Relaxed structures: Fm-3m ScN(100) on P63/mmc InGaO3(10-12)

4 cells of ScN(100) on 1 of InGaO3(10-12), with [011] along [1-210]; the film is strained by +4.7% and +4.3% in the plane and −1.7% along its normal. The learned potential PET-MAD placed the film on the substrate, for up to three pairs of terminations. DFT then relaxed up to 6 Å on each side of the interface, with the rest of the substrate held and the rest of the film rigid, and the same atoms of each slab alone.

The interface (14 Ga, 14 In, 40 N, 42 O and 40 Sc atoms), relaxed in r2SCAN+rVV10:
150
Lattice="3.3215 0 0 0 13.3323 0 0 0 53.76" pbc="T T F"
O 1.643 6.358 7.317
O 1.664 2.352 7.603
O 3.318 10.963 8.089
Ga 0.003 2.117 8.263
In 3.307 5.934 8.361
In 1.659 12.188 8.742
O 3.321 0.28 8.916
Ga 0 9.484 9.209
O 3.319 7.758 9.783
O 0.001 3.117 9.903
O 1.665 5.364 9.881
O 1.662 10.02 9.966
Ga 1.662 3.62 10.703
O 1.662 12.451 10.89
In 0.001 0.505 11.184
In 1.659 7.049 11.153
O 1.663 1.823 11.593
Ga 1.661 10.677 11.745
O 1.661 8.874 12.439
O 1.66 4.423 12.481
O 0 6.609 12.475
O 0.001 11.049 12.538
Ga 0 4.827 13.348
O 0 0.339 13.369
In 1.661 1.701 13.781
In 0 8.367 13.781
O 0 3.063 14.192
Ga 0 11.907 14.213
O 0 5.655 15.078
O 1.661 7.832 15.099
O 0 10.143 15.057
O 1.661 12.321 15.078
Ga 1.661 6.069 15.943
O 1.661 1.58 15.964
In 0 2.942 16.376
In 1.661 9.608 16.376
O 1.661 4.305 16.787
Ga 1.661 13.148 16.808
O 0 0.23 17.673
O 1.661 6.896 17.673
O 0 9.074 17.694
O 1.661 11.385 17.652
Ga 0 7.31 18.538
O 0 2.821 18.559
In 1.661 4.184 18.971
In 0 10.85 18.971
Ga 0 1.057 19.403
O 0 5.546 19.382
O 3.289 12.637 20.154
O 1.644 1.416 20.342
O 0.139 8.033 20.327
O 1.669 10.279 20.257
O 1.642 4.089 21.134
Ga 1.819 8.537 21.139
In 1.619 12.195 21.449
In 0.055 5.378 21.599
Ga 1.537 2.264 22.08
O 1.797 6.692 22.183
O 3.269 11.523 22.585
O 3.188 2.811 22.723
O 2.086 9.272 22.831
O 1.499 0.457 22.976
Ga 0.485 9.99 23.603
In 3.076 13.02 24.22
O 0.29 5.298 24.301
In 2.204 6.988 24.301
Ga 3.089 3.456 24.589
O 1.426 2.564 24.723
O 0.534 8.34 24.657
O 1.226 11.418 24.702
N 2.88 0.159 26.465
Sc 1.212 1.814 26.619
N 2.9 3.521 26.694
Sc 0.871 5.256 26.691
N 2.476 6.8 26.664
Sc 0.964 8.604 26.724
Sc 1.111 11.679 26.691
N 2.696 10.114 26.86
N 1.131 1.808 28.815
Sc 2.763 3.487 28.811
N 0.978 5.191 28.837
Sc 2.792 0.143 28.852
Sc 2.594 6.852 28.863
N 0.99 8.479 28.907
Sc 2.701 10.157 28.93
N 1.087 11.87 28.887
N 2.742 0.175 31.035
Sc 1.088 1.841 31.041
N 2.725 3.491 31.042
Sc 1.021 5.16 31.044
N 2.672 6.821 31.063
Sc 1.016 8.485 31.078
N 2.706 10.17 31.098
Sc 1.068 11.84 31.072
Sc 2.709 0.165 33.25
N 1.049 1.832 33.25
Sc 2.709 3.498 33.25
N 1.049 5.165 33.25
Sc 2.709 6.832 33.25
N 1.049 8.498 33.25
Sc 2.709 10.165 33.25
N 1.049 11.831 33.25
N 2.709 0.165 35.463
Sc 1.049 1.832 35.463
N 2.709 3.498 35.463
Sc 1.049 5.165 35.463
N 2.709 6.832 35.463
Sc 1.049 8.498 35.463
N 2.709 10.165 35.463
Sc 1.049 11.831 35.463
Sc 2.709 0.165 37.676
N 1.049 1.832 37.676
Sc 2.709 3.498 37.676
N 1.049 5.165 37.676
Sc 2.709 6.832 37.676
N 1.049 8.498 37.676
Sc 2.709 10.165 37.676
N 1.049 11.831 37.676
N 2.709 0.165 39.888
Sc 1.049 1.832 39.888
N 2.709 3.498 39.888
Sc 1.049 5.165 39.888
N 2.709 6.832 39.888
Sc 1.049 8.498 39.888
N 2.709 10.165 39.888
Sc 1.049 11.831 39.888
Sc 2.709 0.165 42.101
N 1.049 1.832 42.101
Sc 2.709 3.498 42.101
N 1.049 5.165 42.101
Sc 2.709 6.832 42.101
N 1.049 8.498 42.101
Sc 2.709 10.165 42.101
N 1.049 11.831 42.101
N 2.706 0.163 44.304
Sc 1.053 1.833 44.291
N 2.706 3.496 44.304
Sc 1.053 5.166 44.291
N 2.706 6.829 44.304
Sc 1.053 8.499 44.291
N 2.706 10.162 44.304
Sc 1.053 11.832 44.291
Sc 2.71 0.165 46.406
N 1.048 1.829 46.438
Sc 2.71 3.498 46.406
N 1.048 5.162 46.438
Sc 2.71 6.831 46.406
N 1.048 8.495 46.438
Sc 2.71 10.164 46.406
N 1.048 11.828 46.438

The strained slab of Fm-3m ScN(100) alone (40 N and 40 Sc atoms), relaxed in r2SCAN+rVV10:
80
Lattice="3.3215 0 0 0 13.3323 0 0 0 33.6" pbc="T T F"
N 2.698 0.17 6.943
N 2.698 3.503 6.943
N 2.698 6.836 6.943
N 2.698 10.169 6.943
Sc 1.038 1.836 6.955
Sc 1.038 5.169 6.955
Sc 1.038 8.502 6.955
Sc 1.038 11.835 6.955
Sc 2.699 0.169 9.072
N 1.038 1.836 9.067
Sc 2.699 3.502 9.072
N 1.038 5.17 9.067
Sc 2.699 6.835 9.072
N 1.038 8.503 9.067
Sc 2.699 10.169 9.072
N 1.038 11.836 9.067
N 2.698 0.171 11.28
Sc 1.038 1.836 11.275
N 2.698 3.503 11.28
Sc 1.038 5.169 11.275
N 2.698 6.837 11.28
Sc 1.038 8.502 11.275
N 2.698 10.17 11.28
Sc 1.038 11.835 11.275
Sc 2.699 0.17 13.465
N 1.038 1.837 13.465
Sc 2.699 3.503 13.465
N 1.038 5.17 13.465
Sc 2.699 6.836 13.465
N 1.038 8.503 13.465
Sc 2.699 10.169 13.465
N 1.038 11.836 13.465
N 2.699 0.17 15.677
Sc 1.038 1.837 15.677
N 2.699 3.503 15.677
Sc 1.038 5.17 15.677
N 2.699 6.836 15.677
Sc 1.038 8.503 15.677
N 2.699 10.169 15.677
Sc 1.038 11.836 15.677
Sc 2.699 0.17 17.89
N 1.038 1.837 17.89
Sc 2.699 3.503 17.89
N 1.038 5.17 17.89
Sc 2.699 6.836 17.89
N 1.038 8.503 17.89
Sc 2.699 10.169 17.89
N 1.038 11.836 17.89
N 2.699 0.17 20.103
Sc 1.038 1.837 20.103
N 2.699 3.503 20.103
Sc 1.038 5.17 20.103
N 2.699 6.836 20.103
Sc 1.038 8.503 20.103
N 2.699 10.169 20.103
Sc 1.038 11.836 20.103
Sc 2.699 0.17 22.315
N 1.038 1.837 22.315
Sc 2.699 3.503 22.315
N 1.038 5.17 22.315
Sc 2.699 6.836 22.315
N 1.038 8.503 22.315
Sc 2.699 10.169 22.315
N 1.038 11.836 22.315
N 2.695 0.168 24.519
Sc 1.042 1.838 24.506
N 2.695 3.501 24.519
Sc 1.042 5.171 24.506
N 2.695 6.834 24.519
Sc 1.042 8.504 24.506
N 2.695 10.167 24.519
Sc 1.042 11.837 24.506
Sc 2.699 0.17 26.62
Sc 2.699 3.503 26.62
Sc 2.699 6.836 26.62
Sc 2.699 10.169 26.62
N 1.037 1.834 26.653
N 1.037 5.167 26.653
N 1.037 8.5 26.653
N 1.037 11.833 26.653
